Relaxed surfaces of Cs2InGaF6 (Fm-3m)

Miller indices refer to the conventional cell with roughly a = 9.0 Å. A slab's termination, or an adsorbate's site, needn't be the most stable one. Unless it was free, the lattice is the bulk crystal's, which may come from another functional.

A (111) slab (12 Cs, 36 F, 6 Ga and 6 In atoms), relaxed in r2SCAN+rVV10:
60
Lattice="6.3929 0 0 0 11.0728 0 0 0 32.0392" pbc="T T F"
In 0 11.063 8.401
Cs 0 3.928 9.541
F 3.196 3.196 9.579
Cs 3.196 9.035 9.58
F 1.753 0.845 9.704
F 4.639 0.845 9.704
F 1.347 6.727 9.756
F 5.046 6.727 9.756
F 0 9.185 9.77
Ga 3.196 1.75 10.712
Ga 0 7.47 10.801
F 3.196 0.237 11.843
F 1.845 2.558 11.8
F 4.548 2.558 11.8
Cs 3.196 5.489 11.895
F 0 5.904 11.934
F 1.33 8.254 11.918
F 5.063 8.254 11.918
Cs 0 0.042 12.225
In 0 3.729 13.413
In 3.196 9.202 13.436
Cs 3.196 1.851 14.67
Cs 0 7.387 14.705
F 0 1.578 14.942
F 1.844 4.751 14.92
F 4.549 4.751 14.92
F 3.196 7.079 14.923
F 1.346 10.31 14.924
F 5.047 10.31 14.924
Ga 0 0 16.02
Ga 3.196 5.536 16.02
F 1.346 0.763 17.116
F 5.047 0.763 17.116
F 3.196 3.994 17.117
F 1.844 6.321 17.119
F 4.549 6.321 17.119
F 0 9.495 17.098
Cs 0 3.685 17.335
Cs 3.196 9.222 17.369
In 3.196 1.871 18.603
In 0 7.344 18.626
Cs 0 11.031 19.814
F 1.33 2.818 20.121
F 5.063 2.818 20.121
F 0 5.169 20.105
Cs 3.196 5.584 20.145
F 1.845 8.515 20.239
F 4.548 8.515 20.239
F 3.196 10.836 20.196
Ga 0 3.603 21.238
Ga 3.196 9.323 21.327
F 0 1.887 22.269
F 1.347 4.345 22.283
F 5.046 4.345 22.283
F 1.753 10.228 22.335
F 4.639 10.228 22.335
Cs 3.196 2.038 22.459
Cs 0 7.145 22.498
F 3.196 7.876 22.46
In 0 0.009 23.638

A (111) slab (6 Cs, 18 F, 3 Ga and 3 In atoms), relaxed in r2SCAN+rVV10 with the first 10 atoms held:
30
Lattice="6.3929 0 0 -3.1964 5.5364 0 0 0 30.7343" pbc="T T F"
In 0 3.691 13.41
Cs 3.196 1.845 14.715
F 0 1.553 14.921
F -1.851 4.76 14.921
F 1.851 4.76 14.921
Ga 0 0 16.02
F 1.345 0.777 17.118
F 5.048 0.777 17.118
F 3.196 3.983 17.118
Cs 0 3.691 17.325
In 0 0 8.209
F 1.788 1.032 9.483
F 4.605 1.032 9.483
F 3.196 3.472 9.483
Cs 0 3.691 9.582
Ga 3.196 1.845 10.576
F 3.196 0.29 11.631
F 1.85 2.623 11.631
F 4.543 2.623 11.631
Cs 0 0 12.262
In 3.196 1.845 18.841
F -1.345 2.915 19.983
F 1.345 2.915 19.983
F 0 5.244 19.983
Cs 0 0 20.142
Ga 0 3.691 21.212
F 0 2.106 22.167
F -1.373 4.484 22.167
F 1.373 4.484 22.167
Cs 3.196 1.845 22.631

A (110) slab (8 Cs, 24 F, 4 Ga and 4 In atoms), relaxed in r2SCAN+rVV10 with the first 16 atoms held:
40
Lattice="6.3929 0 0 0 9.0409 0 0 0 28.6594" pbc="T T F"
In 0 0 12.731
Cs 3.196 2.26 12.731
F 0 2.618 12.731
Ga 0 4.52 12.731
F 0 6.423 12.731
Cs 3.196 6.781 12.731
F 1.345 4.52 14.077
F 5.048 4.52 14.077
F 1.851 0 14.583
F 4.541 0 14.583
Ga 3.196 0 15.928
F 3.196 1.902 15.928
Cs 0 2.26 15.928
In 3.196 4.52 15.928
Cs 0 6.781 15.928
F 3.196 7.139 15.928
F 1.796 0 8.444
F 4.597 0 8.444
Cs 0 2.041 9.492
Cs 0 7 9.492
Ga 3.196 0 9.637
In 3.196 4.52 9.638
F 3.196 1.961 9.784
F 3.196 7.08 9.784
F 1.872 0 11.048
F 4.521 0 11.048
F 1.378 4.52 11.326
F 5.015 4.52 11.326
F 1.819 0 17.333
F 4.574 0 17.333
F 1.324 4.52 17.611
F 5.069 4.52 17.611
F 0 2.559 18.875
F 0 6.482 18.875
In 0 0 19.022
Ga 0 4.52 19.022
Cs 3.196 2.48 19.168
Cs 3.196 6.561 19.168
F 1.401 4.52 20.216
F 4.992 4.52 20.216
